Relaxed point defects in TmH3C3O6 (R3m)

Each is one defect in a periodic cell, named by the atoms that it adds and removes. Nearby atoms may have rearranged, and its site needn't be the most stable one. Unless it was free, the lattice is the bulk crystal's, which may come from another functional.

One O vacancy (C21H21O41Tm7, charge +2), loosely relaxed in r2SCAN:
90
Lattice="10.2461 0 0 5.123 -8.8734 0 5.123 -2.9578 -9.1201" pbc="T T T"
O 7.687 -4.439 -9.044
H 12.721 -7.347 -8.58
H 7.765 -7.305 -8.533
O 10.185 -7.294 -8.518
O 11.407 -5.171 -8.517
H 10.207 -3.071 -8.534
C 10.132 -8.549 -8.305
C 12.47 -4.501 -8.305
O 13.378 -10.002 -7.908
O 17.372 -10.03 -7.926
O 15.352 -6.585 -7.908
C 7.757 -4.475 -7.913
Tm 15.39 -8.884 -7.838
O 11.547 -11.129 -7.293
H 10.117 -8.877 -7.258
O 15.411 -4.434 -7.295
H 12.749 -4.326 -7.258
O 19.197 -11.084 -7.206
C 18.104 -10.453 -7.002
C 12.578 -10.412 -7.038
C 15.31 -5.686 -7.039
O 12.327 -7.111 -6.576
O 8.282 -6.892 -6.579
O 10.116 -3.723 -6.577
Tm 10.392 -5.994 -6.418
H 7.542 -4.351 -6.255
O 15.391 -10.43 -5.975
H 17.816 -10.286 -5.96
H 12.772 -10.181 -5.984
O 16.732 -8.112 -5.976
H 15.211 -5.97 -5.983
O 14.161 -8.175 -5.881
C 13.082 -7.55 -5.663
C 7.545 -7.472 -5.72
C 10.246 -2.794 -5.718
O 10.25 -9.506 -5.31
O 7.176 -4.14 -5.319
O 13.358 -4.123 -5.311
Tm 5.04 -2.908 -5.287
H 7.842 -7.414 -4.666
H 10.345 -3.079 -4.664
O 10.268 -7.402 -4.566
H 12.794 -7.385 -4.619
O 11.545 -5.191 -4.563
O 8.982 -5.184 -4.511
C 10.245 -8.66 -4.378
C 12.624 -4.543 -4.377
C 7.929 -4.576 -4.327
O 13.449 -10.085 -4.017
O 17.371 -10.028 -4.016
O 15.458 -6.604 -4.015
Tm 15.413 -8.896 -3.913
O 5.164 -4.463 -3.375
O 3.857 -2.228 -3.375
O 6.448 -2.24 -3.376
H 10.215 -9.005 -3.338
H 7.548 -4.357 -3.328
H 12.91 -4.345 -3.339
C 5.156 -5.717 -3.13
C 2.776 -1.605 -3.135
C 7.53 -1.606 -3.132
O 8.221 -7.079 -2.661
O 12.242 -7.067 -2.71
O 10.244 -3.578 -2.66
Tm 10.271 -5.927 -2.544
H 5.106 -6.012 -2.075
H 2.51 -1.455 -2.091
H 7.761 -1.414 -2.077
O 14.08 -8.13 -2.023
O 6.422 -8.174 -1.877
O 10.288 -1.473 -1.88
C 12.99 -7.5 -1.806
C 7.494 -7.494 -1.722
C 10.239 -2.74 -1.722
Tm 5.225 -3.014 -1.474
O 7.18 -4.138 -1.433
O 3.134 -3.951 -1.341
O 4.994 -0.738 -1.343
H 12.712 -7.339 -0.758
O 10.263 -7.455 -0.716
H 7.781 -7.277 -0.689
O 8.997 -5.194 -0.678
O 11.589 -5.161 -0.713
H 10.196 -3.096 -0.688
C 10.2 -8.699 -0.472
C 7.91 -4.566 -0.495
C 12.634 -4.483 -0.471
Tm 15.168 -8.754 -0.052
O 4.982 -6.466 -0.091
O 8.09 -1.084 -0.092

One O vacancy (C21H21O41Tm7, charge +1, atomic moments summing to 0.7 μB), loosely relaxed in r2SCAN:
90
Lattice="10.2461 0 0 5.123 -8.8734 0 5.123 -2.9578 -9.1201" pbc="T T T"
O 7.294 -4.208 -9.044
H 7.757 -7.298 -8.525
O 10.182 -7.312 -8.526
H 12.726 -7.35 -8.548
O 11.421 -5.16 -8.522
H 10.2 -3.066 -8.525
C 10.157 -8.567 -8.297
C 12.498 -4.512 -8.298
C 7.952 -4.589 -8.129
O 13.39 -10.019 -7.889
O 17.366 -10.026 -7.897
O 15.373 -6.587 -7.889
Tm 15.384 -8.882 -7.825
O 11.524 -11.087 -7.268
O 15.365 -4.437 -7.272
O 19.197 -11.083 -7.197
H 10.162 -8.883 -7.247
H 12.777 -4.359 -7.248
C 12.6 -10.452 -7.014
C 18.109 -10.456 -6.981
C 15.354 -5.685 -7.015
H 7.689 -4.436 -7.038
O 12.271 -7.083 -6.571
O 8.275 -7.001 -6.588
O 10.202 -3.666 -6.584
Tm 10.323 -5.953 -6.407
H 12.844 -10.292 -5.957
H 15.339 -5.974 -5.957
O 15.383 -10.398 -5.924
H 17.83 -10.295 -5.935
O 14.115 -8.149 -5.883
O 16.701 -8.12 -5.925
C 7.522 -7.478 -5.689
C 13.033 -7.524 -5.665
C 10.237 -2.771 -5.689
O 7.153 -4.131 -5.355
O 10.29 -9.527 -5.296
O 13.395 -4.15 -5.298
Tm 5.124 -2.958 -5.275
O 10.259 -7.414 -4.562
H 12.754 -7.364 -4.618
H 7.793 -7.335 -4.638
O 8.976 -5.181 -4.574
O 11.552 -5.176 -4.562
H 10.253 -3.076 -4.637
C 10.261 -8.674 -4.373
C 7.887 -4.554 -4.412
C 12.644 -4.549 -4.372
O 13.425 -10.056 -3.99
O 17.37 -10.027 -3.983
O 15.422 -6.597 -3.987
Tm 15.399 -8.89 -3.892
H 7.573 -4.372 -3.382
O 3.854 -2.225 -3.366
H 10.232 -9.009 -3.33
O 5.154 -4.461 -3.323
H 12.922 -4.356 -3.33
O 6.441 -2.232 -3.325
C 5.151 -5.715 -3.094
C 2.778 -1.604 -3.103
C 7.527 -1.602 -3.096
O 8.219 -7.063 -2.662
O 12.242 -7.065 -2.686
O 10.23 -3.587 -2.661
Tm 10.24 -5.917 -2.599
H 2.525 -1.46 -2.05
O 14.081 -8.129 -1.99
H 5.124 -6.02 -2.042
H 7.777 -1.425 -2.044
O 6.415 -8.148 -1.91
O 10.265 -1.479 -1.911
C 12.992 -7.499 -1.778
C 7.492 -7.489 -1.729
C 10.235 -2.741 -1.729
O 7.163 -4.128 -1.395
Tm 5.203 -3.002 -1.45
O 3.116 -3.935 -1.334
O 4.973 -0.73 -1.335
O 10.253 -7.45 -0.715
H 7.785 -7.294 -0.693
H 12.709 -7.336 -0.733
O 8.988 -5.188 -0.666
O 11.581 -5.154 -0.713
H 10.214 -3.092 -0.693
C 10.186 -8.692 -0.463
C 7.902 -4.561 -0.469
C 12.621 -4.472 -0.461
O 5.017 -6.49 -0.076
O 8.129 -1.099 -0.077
Tm 15.248 -8.806 -0.019

One Tm vacancy (C21H21O42Tm6, charge -3), loosely relaxed in r2SCAN:
90
Lattice="10.2461 0 0 5.123 -8.8734 0 5.123 -2.9578 -9.1201" pbc="T T T"
H 7.783 -7.338 -8.504
H 12.711 -7.338 -8.503
H 10.245 -3.074 -8.501
C 10.236 -8.652 -8.358
O 10.246 -7.353 -8.412
O 9.005 -5.199 -8.409
O 11.49 -5.198 -8.409
C 7.876 -4.554 -8.365
C 12.619 -4.554 -8.362
O 13.394 -10.018 -7.881
O 17.345 -10.017 -7.882
O 15.373 -6.596 -7.881
Tm 15.369 -8.883 -7.821
H 10.246 -9.077 -7.35
H 7.502 -4.333 -7.362
H 12.983 -4.328 -7.355
O 11.602 -11.053 -7.02
O 19.136 -11.058 -7.021
O 15.368 -4.523 -7.021
C 12.676 -10.426 -6.905
C 18.066 -10.425 -6.907
C 15.37 -5.767 -6.907
O 8.238 -7.077 -6.545
O 12.258 -7.074 -6.544
Tm 10.252 -5.914 -6.537
O 10.25 -3.597 -6.541
O 15.372 -10.351 -5.856
H 13.034 -10.209 -5.901
H 17.712 -10.2 -5.904
O 14.091 -8.135 -5.859
O 16.649 -8.133 -5.859
H 15.368 -6.185 -5.903
C 7.485 -7.508 -5.639
C 13.009 -7.509 -5.638
C 10.247 -2.728 -5.636
O 10.246 -9.504 -5.256
O 7.14 -4.127 -5.255
O 13.352 -4.126 -5.253
Tm 5.126 -2.956 -5.287
O 10.247 -7.381 -4.585
H 7.764 -7.344 -4.592
H 12.731 -7.346 -4.59
O 8.979 -5.188 -4.585
O 11.512 -5.185 -4.578
H 10.243 -3.051 -4.588
C 10.246 -8.631 -4.359
C 7.896 -4.565 -4.359
C 12.595 -4.56 -4.356
O 13.313 -10.062 -4.042
O 17.433 -10.051 -4.044
O 15.369 -6.501 -4.04
Tm 15.372 -8.873 -3.928
H 10.246 -8.945 -3.31
O 5.121 -4.416 -3.257
H 7.623 -4.41 -3.31
H 12.866 -4.399 -3.307
O 3.863 -2.231 -3.256
O 6.387 -2.234 -3.255
C 5.117 -5.676 -3.091
C 2.774 -1.595 -3.095
C 7.477 -1.602 -3.093
O 8.355 -7.015 -2.629
O 12.14 -7.013 -2.626
Tm 10.251 -5.922 -2.558
O 10.236 -3.737 -2.623
O 6.46 -8.098 -2.33
O 14.028 -8.108 -2.339
O 10.252 -1.553 -2.345
H 5.109 -6.041 -2.057
H 2.457 -1.413 -2.061
H 7.794 -1.418 -2.06
C 7.459 -7.523 -1.876
C 13.03 -7.538 -1.877
C 10.245 -2.701 -1.879
O 3.123 -4.11 -1.336
O 7.118 -4.123 -1.335
O 5.126 -0.653 -1.334
Tm 5.126 -2.957 -1.217
H 7.575 -7.451 -0.787
H 12.91 -7.486 -0.788
H 10.246 -2.825 -0.79
O 10.245 -7.407 -0.633
O 8.957 -5.177 -0.631
O 11.537 -5.174 -0.633
C 10.246 -8.656 -0.423
C 7.874 -4.552 -0.424
C 12.618 -4.547 -0.425
O 5.091 -6.42 -0.226
O 8.135 -1.252 -0.23
O 2.125 -1.243 -0.236

One Tm vacancy (C21H21O42Tm6, charge -2, atomic moments summing to 0.9 μB), relaxed in r2SCAN:
90
Lattice="10.2461 0 0 5.123 -8.8734 0 5.123 -2.9578 -9.1201" pbc="T T T"
H 7.783 -7.338 -8.5
H 12.709 -7.339 -8.498
H 10.246 -3.074 -8.499
C 10.233 -8.644 -8.369
O 10.244 -7.354 -8.42
O 8.996 -5.192 -8.429
O 11.492 -5.191 -8.425
C 12.613 -4.557 -8.36
C 7.881 -4.55 -8.359
O 13.39 -10.019 -7.866
O 17.349 -10.02 -7.869
O 15.372 -6.591 -7.867
Tm 15.371 -8.877 -7.814
H 10.252 -9.087 -7.365
H 7.503 -4.335 -7.352
H 12.987 -4.333 -7.353
O 11.59 -11.059 -7.027
O 19.147 -11.064 -7.03
O 15.368 -4.509 -7.033
C 12.668 -10.438 -6.905
C 18.076 -10.434 -6.909
C 15.372 -5.751 -6.91
O 8.244 -7.072 -6.548
O 12.252 -7.069 -6.546
Tm 10.251 -5.917 -6.51
O 10.248 -3.605 -6.545
O 15.373 -10.358 -5.857
H 13.022 -10.238 -5.888
H 17.73 -10.218 -5.891
O 14.087 -8.136 -5.861
O 16.654 -8.133 -5.858
H 15.376 -6.156 -5.89
C 7.49 -7.505 -5.642
C 13.005 -7.508 -5.642
C 10.247 -2.736 -5.639
O 10.24 -9.511 -5.265
O 7.137 -4.125 -5.263
O 13.356 -4.122 -5.261
Tm 5.125 -2.957 -5.285
O 10.248 -7.387 -4.593
H 7.769 -7.341 -4.594
H 12.727 -7.347 -4.593
O 8.976 -5.187 -4.592
O 11.518 -5.184 -4.587
H 10.243 -3.059 -4.59
C 10.245 -8.635 -4.367
C 7.894 -4.564 -4.365
C 12.598 -4.558 -4.361
O 13.303 -10.06 -4.036
O 17.445 -10.054 -4.033
O 15.354 -6.495 -4.041
Tm 15.372 -8.876 -3.938
H 10.247 -8.949 -3.316
H 7.621 -4.409 -3.315
H 12.869 -4.398 -3.312
O 5.121 -4.41 -3.249
O 3.872 -2.235 -3.237
O 6.381 -2.237 -3.244
C 5.114 -5.668 -3.096
C 2.785 -1.6 -3.087
C 7.47 -1.606 -3.091
O 8.357 -7.014 -2.633
O 12.141 -7.015 -2.631
Tm 10.249 -5.918 -2.553
O 10.238 -3.739 -2.63
O 6.46 -8.095 -2.339
O 14.03 -8.11 -2.338
O 10.253 -1.553 -2.348
H 5.111 -6.046 -2.058
H 7.799 -1.42 -2.053
H 2.456 -1.412 -2.049
C 7.459 -7.519 -1.884
C 13.029 -7.536 -1.881
C 10.246 -2.705 -1.887
O 3.123 -4.105 -1.333
O 7.118 -4.121 -1.332
O 5.126 -0.655 -1.333
Tm 5.128 -2.963 -1.231
H 12.911 -7.478 -0.792
H 7.571 -7.446 -0.794
H 10.246 -2.83 -0.796
O 10.246 -7.407 -0.626
O 8.957 -5.177 -0.622
O 11.537 -5.175 -0.626
C 10.247 -8.657 -0.421
C 7.874 -4.552 -0.419
C 12.618 -4.546 -0.421
O 5.078 -6.429 -0.233
O 2.105 -1.21 -0.214
O 8.149 -1.24 -0.219

One H vacancy (C21H20O42Tm7, charge -1), relaxed in r2SCAN:
90
Lattice="10.2461 0 0 5.123 -8.8734 0 5.123 -2.9578 -9.1201" pbc="T T T"
Tm 5.227 -3.018 -9.059
O 7.157 -4.137 -9.03
O 9.036 -5.217 -8.69
H 7.746 -7.292 -8.579
H 10.19 -3.061 -8.578
O 10.246 -7.437 -8.548
H 12.703 -7.337 -8.538
O 11.563 -5.157 -8.54
C 10.269 -8.68 -8.301
C 12.653 -4.556 -8.298
C 7.984 -4.62 -8.146
O 13.369 -10.043 -7.876
O 17.351 -10.02 -7.886
O 15.384 -6.557 -7.874
Tm 15.352 -8.862 -7.815
O 11.517 -11.071 -7.15
O 19.196 -11.085 -7.195
H 10.257 -8.975 -7.247
H 12.906 -4.397 -7.245
O 15.345 -4.439 -7.149
C 12.638 -10.51 -6.96
C 18.113 -10.459 -6.983
C 15.428 -5.689 -6.959
Tm 10.044 -5.799 -6.683
O 8.239 -7.198 -6.616
O 12.169 -7.034 -6.621
O 10.337 -3.538 -6.615
H 12.962 -10.4 -5.922
O 15.359 -10.313 -5.862
H 17.836 -10.296 -5.937
O 14.024 -8.096 -5.923
O 16.613 -8.148 -5.86
H 15.506 -6.024 -5.921
C 7.474 -7.544 -5.686
C 12.928 -7.466 -5.721
C 10.262 -2.7 -5.686
O 10.205 -9.52 -5.276
O 13.346 -4.078 -5.277
O 7.067 -4.073 -5.231
Tm 5.108 -2.947 -5.211
H 7.759 -7.329 -4.652
H 12.654 -7.306 -4.674
H 10.221 -3.054 -4.651
O 10.207 -7.39 -4.582
O 8.934 -5.162 -4.646
O 11.502 -5.145 -4.584
C 10.225 -8.639 -4.371
C 7.854 -4.537 -4.378
C 12.592 -4.535 -4.373
O 13.371 -10.019 -3.967
O 15.366 -6.572 -3.966
O 17.357 -10.025 -3.944
Tm 15.352 -8.863 -3.897
H 10.259 -8.967 -3.327
O 5.108 -4.443 -3.287
H 7.622 -4.41 -3.314
H 12.893 -4.399 -3.329
O 3.828 -2.211 -3.253
O 6.402 -2.203 -3.286
C 5.12 -5.692 -3.064
C 7.49 -1.589 -3.065
C 2.744 -1.584 -3.035
O 12.245 -7.068 -2.682
O 8.233 -7.037 -2.679
O 10.21 -3.613 -2.678
Tm 10.255 -5.919 -2.647
O 6.425 -8.148 -1.974
O 14.09 -8.137 -2.003
H 5.132 -6.011 -2.015
O 10.267 -1.492 -1.976
H 2.473 -1.423 -1.982
H 7.775 -1.441 -2.017
C 7.502 -7.508 -1.767
C 13.01 -7.512 -1.782
C 10.252 -2.743 -1.768
O 3.134 -4.19 -1.416
O 7.129 -4.114 -1.38
O 5.2 -0.62 -1.414
Tm 5.123 -2.955 -1.318
H 7.799 -7.365 -0.723
O 10.237 -7.381 -0.692
H 12.735 -7.354 -0.733
O 8.959 -5.173 -0.663
O 11.511 -5.176 -0.69
H 10.278 -3.071 -0.723
C 10.246 -8.639 -0.496
C 12.604 -4.552 -0.497
C 7.872 -4.546 -0.461
O 5.181 -6.62 -0.066
O 8.321 -1.181 -0.066

One C vacancy (C20H21O42Tm7, charge -2), loosely relaxed in r2SCAN:
90
Lattice="10.2461 0 0 5.123 -8.8734 0 5.123 -2.9578 -9.1201" pbc="T T T"
Tm 5.246 -3.027 -9.085
H 7.785 -4.497 -8.814
O 10.331 -7.502 -8.474
H 12.718 -7.34 -8.541
H 7.664 -7.095 -8.538
O 9.129 -5.273 -8.471
O 11.662 -5.192 -8.471
H 9.987 -3.088 -8.535
C 10.32 -8.748 -8.27
C 12.738 -4.563 -8.27
O 13.347 -10.015 -7.86
O 17.353 -10.019 -7.855
O 15.347 -6.551 -7.859
Tm 15.349 -8.859 -7.805
H 10.291 -9.077 -7.228
H 13.01 -4.372 -7.229
O 11.525 -11.074 -7.101
O 19.192 -11.081 -7.147
O 15.353 -4.443 -7.101
C 12.644 -10.508 -6.934
C 18.11 -10.455 -6.945
C 15.42 -5.695 -6.934
Tm 10.105 -5.833 -6.748
O 8.252 -7.211 -6.586
O 12.22 -7.055 -6.587
O 10.363 -3.541 -6.584
H 12.999 -10.418 -5.905
H 17.824 -10.287 -5.902
O 14.06 -8.118 -5.891
H 15.516 -6.047 -5.904
O 15.365 -10.317 -5.846
O 16.617 -8.146 -5.846
C 7.481 -7.547 -5.662
C 12.967 -7.487 -5.684
C 10.275 -2.704 -5.661
O 7.126 -4.113 -5.317
O 10.176 -9.533 -5.233
O 13.341 -4.044 -5.233
Tm 5.121 -2.955 -5.173
H 7.755 -7.328 -4.625
H 12.691 -7.328 -4.637
O 8.965 -5.179 -4.642
H 10.224 -3.05 -4.622
O 10.235 -7.416 -4.521
O 11.54 -5.156 -4.519
C 7.884 -4.551 -4.416
C 10.215 -8.662 -4.317
C 12.609 -4.515 -4.316
O 13.341 -9.977 -3.987
O 15.312 -6.566 -3.985
O 17.367 -10.024 -3.926
Tm 15.345 -8.858 -3.904
H 7.614 -4.391 -3.363
H 10.235 -9.007 -3.278
O 5.111 -4.436 -3.326
H 12.919 -4.362 -3.278
O 6.398 -2.208 -3.323
C 5.092 -5.676 -3.09
O 3.81 -2.2 -3.143
C 7.461 -1.569 -3.09
C 2.718 -1.571 -2.974
O 8.276 -7.036 -2.674
O 10.228 -3.65 -2.674
O 12.228 -7.062 -2.641
Tm 10.265 -5.925 -2.613
O 6.393 -8.079 -2.09
O 10.193 -1.497 -2.094
O 14.078 -8.129 -1.997
H 5.098 -5.989 -2.04
H 7.735 -1.414 -2.041
H 2.392 -1.386 -1.928
C 7.478 -7.498 -1.81
C 13.004 -7.509 -1.752
C 10.23 -2.727 -1.811
O 7.112 -4.107 -1.371
O 3.146 -4.23 -1.343
O 5.233 -0.609 -1.342
Tm 5.028 -2.901 -1.07
H 7.733 -7.394 -0.75
H 10.267 -2.999 -0.751
H 12.741 -7.357 -0.7
O 8.957 -5.172 -0.677
O 10.225 -7.379 -0.618
O 11.504 -5.165 -0.618
C 7.867 -4.542 -0.469
C 10.18 -8.639 -0.428
C 12.571 -4.494 -0.43
O 5.214 -6.648 -0.07
O 8.366 -1.194 -0.073
O 1.863 -1.08 -0.1

One C vacancy (C20H21O42Tm7, charge -1, atomic moments summing to 0.8 μB), loosely relaxed in r2SCAN:
90
Lattice="10.2461 0 0 5.123 -8.8734 0 5.123 -2.9578 -9.1201" pbc="T T T"
Tm 5.201 -3.002 -9.087
H 7.676 -4.433 -8.761
O 10.291 -7.442 -8.473
H 12.73 -7.347 -8.534
H 7.643 -7.104 -8.508
O 11.587 -5.186 -8.471
H 9.98 -3.063 -8.504
O 9.11 -5.262 -8.424
C 10.284 -8.697 -8.274
C 12.674 -4.558 -8.274
O 13.343 -9.999 -7.87
O 17.359 -10.023 -7.864
O 15.338 -6.558 -7.866
Tm 15.355 -8.863 -7.794
O 19.194 -11.084 -7.152
H 10.265 -9.028 -7.232
H 12.952 -4.377 -7.232
O 11.519 -11.059 -7.121
O 15.341 -4.444 -7.124
C 12.64 -10.497 -6.946
C 18.112 -10.457 -6.949
C 15.413 -5.695 -6.946
O 8.278 -7.13 -6.582
O 12.247 -7.068 -6.568
O 10.305 -3.606 -6.58
Tm 10.229 -5.905 -6.542
H 12.995 -10.418 -5.916
O 15.372 -10.358 -5.873
H 17.824 -10.289 -5.906
O 14.088 -8.134 -5.877
O 16.656 -8.134 -5.87
H 15.516 -6.039 -5.914
C 7.505 -7.519 -5.67
C 13.002 -7.507 -5.664
C 10.263 -2.74 -5.67
O 7.139 -4.121 -5.318
O 10.213 -9.53 -5.241
O 13.361 -4.082 -5.244
Tm 5.137 -2.964 -5.202
O 10.255 -7.403 -4.563
H 7.779 -7.33 -4.626
H 12.722 -7.348 -4.617
O 8.976 -5.185 -4.606
O 11.54 -5.179 -4.561
H 10.241 -3.069 -4.625
C 7.887 -4.553 -4.407
C 10.239 -8.653 -4.339
C 12.616 -4.542 -4.34
O 13.334 -9.99 -3.983
O 15.314 -6.554 -3.981
O 17.372 -10.031 -3.939
Tm 15.362 -8.871 -3.908
H 7.604 -4.386 -3.362
H 10.25 -8.973 -3.291
O 5.124 -4.432 -3.275
H 12.902 -4.392 -3.294
O 6.4 -2.22 -3.274
O 3.827 -2.212 -3.204
C 5.094 -5.685 -3.071
C 7.471 -1.569 -3.07
C 2.74 -1.582 -3.003
O 8.291 -7.059 -2.675
O 10.255 -3.651 -2.676
O 12.224 -7.061 -2.65
Tm 10.25 -5.917 -2.593
O 6.389 -8.071 -2.096
O 10.185 -1.499 -2.096
O 14.073 -8.127 -1.996
H 5.093 -6.015 -2.026
H 2.433 -1.401 -1.954
H 7.756 -1.4 -2.026
C 7.479 -7.5 -1.813
C 12.998 -7.507 -1.756
C 10.235 -2.728 -1.812
O 7.134 -4.117 -1.368
O 3.15 -4.131 -1.317
O 5.146 -0.663 -1.314
Tm 5.126 -2.954 -1.23
H 7.724 -7.384 -0.752
H 10.261 -2.999 -0.751
H 12.731 -7.351 -0.705
O 8.972 -5.179 -0.672
O 10.233 -7.41 -0.632
O 11.536 -5.159 -0.632
C 7.888 -4.552 -0.459
C 10.149 -8.661 -0.417
C 12.577 -4.459 -0.419
O 5.178 -6.598 -0.07
O 8.306 -1.19 -0.07
O 1.821 -1.045 -0.124

One interstitial O atom (C21H21O43Tm7, charge -2), relaxed in r2SCAN:
92
Lattice="10.2461 0 0 5.123 -8.8734 0 5.123 -2.9578 -9.1201" pbc="T T T"
Tm 5.159 -2.961 -9.109
O 10.285 -7.395 -8.559
H 7.767 -7.358 -8.503
H 12.761 -7.319 -8.538
O 9.008 -5.169 -8.485
H 10.29 -3.094 -8.51
O 11.584 -5.182 -8.403
C 10.28 -8.645 -8.35
C 7.918 -4.573 -8.248
C 12.655 -4.533 -8.208
O 13.393 -10.003 -7.856
O 17.37 -10.027 -7.896
O 15.397 -6.581 -7.864
Tm 15.392 -8.888 -7.803
O 19.241 -11.058 -7.259
H 10.304 -8.968 -7.302
O 11.549 -11.098 -7.235
H 7.662 -4.39 -7.198
H 12.919 -4.296 -7.164
O 15.361 -4.472 -7.128
C 12.639 -10.51 -6.98
C 18.165 -10.44 -7.007
C 15.386 -5.726 -6.934
O 12.254 -7.146 -6.573
O 8.318 -7.029 -6.571
O 10.205 -3.591 -6.565
Tm 10.344 -5.87 -6.421
H 17.919 -10.266 -5.957
H 12.934 -10.434 -5.927
O 15.437 -10.346 -5.878
O 14.116 -8.165 -5.874
O 16.712 -8.121 -5.948
H 15.389 -6.074 -5.895
C 12.956 -7.68 -5.672
C 7.532 -7.482 -5.696
C 10.356 -2.724 -5.663
O 10.218 -9.559 -5.288
O 7.121 -4.088 -5.286
O 13.163 -3.716 -5.254
Tm 4.999 -3.021 -5.141
H 12.551 -7.766 -4.667
O 10.21 -7.439 -4.586
H 7.767 -7.322 -4.64
O 11.499 -5.21 -4.591
H 10.513 -3.06 -4.636
O 8.924 -5.173 -4.537
C 10.212 -8.692 -4.377
O 13.719 -5.718 -4.367
C 7.769 -4.654 -4.371
C 12.753 -4.644 -4.34
O 13.424 -10.054 -3.971
O 17.43 -9.894 -3.952
Tm 15.423 -8.777 -3.879
O 5.396 -6.645 -3.8
C 14.782 -5.675 -3.393
H 7.333 -4.708 -3.374
H 10.22 -9.013 -3.332
O 5.071 -4.387 -3.333
H 12.75 -4.233 -3.325
O 6.439 -2.216 -3.276
O 3.858 -2.105 -3.192
C 7.539 -1.614 -3.07
C 2.741 -1.533 -3.024
Tm 10.299 -5.908 -2.695
O 10.26 -3.599 -2.662
O 12.154 -7.277 -2.638
O 8.296 -7.123 -2.642
H 14.357 -5.893 -2.404
O 14.077 -8.2 -1.963
H 2.373 -1.474 -1.998
H 7.826 -1.467 -2.024
O 6.484 -8.181 -1.855
O 10.276 -1.484 -1.943
C 13.006 -7.545 -1.755
C 7.512 -7.453 -1.713
C 10.264 -2.738 -1.747
O 7.196 -4.068 -1.375
Tm 5.147 -3.024 -1.387
O 3.095 -4.023 -1.321
O 5.208 -0.671 -1.343
H 12.824 -7.219 -0.727
H 7.737 -7.125 -0.696
O 9.007 -5.164 -0.664
O 11.554 -5.191 -0.678
H 10.26 -3.072 -0.705
O 10.249 -7.422 -0.631
C 7.93 -4.521 -0.461
C 10.291 -8.676 -0.432
C 12.612 -4.529 -0.436
O 5.121 -6.559 -0.138
O 1.99 -1.219 -0.017
O 8.294 -1.189 -0.019

One interstitial O atom (C21H21O43Tm7, charge -1, atomic moments summing to 0.9 μB), loosely relaxed in r2SCAN:
92
Lattice="10.2461 0 0 5.123 -8.8734 0 5.123 -2.9578 -9.1201" pbc="T T T"
Tm 10.256 -11.824 -9.117
H 7.779 -7.355 -8.514
O 10.276 -7.397 -8.531
H 12.754 -7.326 -8.53
O 8.987 -5.174 -8.488
H 10.262 -3.083 -8.508
O 11.574 -5.183 -8.437
C 10.269 -8.653 -8.343
C 7.902 -4.564 -8.25
C 12.648 -4.539 -8.235
O 13.392 -10.011 -7.865
O 17.377 -10.029 -7.891
O 15.411 -6.57 -7.853
Tm 15.391 -8.882 -7.799
H 10.299 -8.991 -7.301
O 11.549 -11.089 -7.213
O 19.239 -11.066 -7.228
H 7.654 -4.379 -7.199
H 12.913 -4.325 -7.193
O 15.354 -4.463 -7.101
C 12.646 -10.498 -6.975
C 18.16 -10.443 -6.994
C 15.438 -5.719 -6.923
O 8.292 -7.055 -6.573
O 12.241 -7.141 -6.574
O 10.228 -3.616 -6.568
Tm 10.301 -5.908 -6.444
H 12.947 -10.409 -5.926
O 15.418 -10.367 -5.881
H 17.904 -10.264 -5.946
O 14.109 -8.159 -5.883
O 16.701 -8.146 -5.919
H 15.532 -6.072 -5.89
C 12.956 -7.66 -5.677
C 7.527 -7.508 -5.68
C 10.315 -2.745 -5.662
O 10.251 -9.544 -5.279
O 7.152 -4.057 -5.279
O 13.17 -3.767 -5.234
Tm 5.094 -2.964 -5.146
H 12.571 -7.706 -4.658
H 7.781 -7.352 -4.627
O 10.21 -7.427 -4.579
O 8.935 -5.184 -4.551
H 10.406 -3.079 -4.624
O 13.786 -5.623 -4.487
O 11.503 -5.214 -4.546
C 10.226 -8.677 -4.365
C 7.814 -4.614 -4.363
C 12.688 -4.639 -4.3
O 13.427 -10.047 -3.97
O 17.402 -9.966 -3.95
Tm 15.411 -8.847 -3.885
O 5.388 -6.64 -3.83
C 4.591 -5.636 -3.436
H 10.228 -8.999 -3.319
H 7.416 -4.608 -3.347
O 5.128 -4.388 -3.322
H 12.767 -4.254 -3.28
O 6.444 -2.204 -3.283
O 3.865 -2.132 -3.209
C 7.547 -1.609 -3.067
C 2.754 -1.551 -3.023
O 12.171 -7.22 -2.654
Tm 10.257 -5.917 -2.652
O 10.259 -3.606 -2.655
O 8.275 -7.114 -2.647
H 14.301 -5.871 -2.502
O 14.077 -8.172 -1.976
H 7.835 -1.475 -2.02
O 10.269 -1.487 -1.951
H 2.421 -1.446 -1.987
O 6.451 -8.167 -1.897
C 12.979 -7.57 -1.755
C 7.493 -7.463 -1.724
C 10.261 -2.74 -1.744
O 7.183 -4.073 -1.367
O 3.122 -4.063 -1.339
Tm 5.15 -2.995 -1.347
O 5.189 -0.666 -1.344
H 12.738 -7.35 -0.711
H 7.726 -7.176 -0.696
O 8.998 -5.167 -0.661
O 11.559 -5.19 -0.68
H 10.257 -3.065 -0.699
O 10.244 -7.417 -0.643
C 7.92 -4.526 -0.454
C 10.273 -8.671 -0.433
C 12.626 -4.541 -0.444
O 5.106 -6.553 -0.144
O 1.978 -1.202 -0.018
O 8.285 -1.176 -0.036
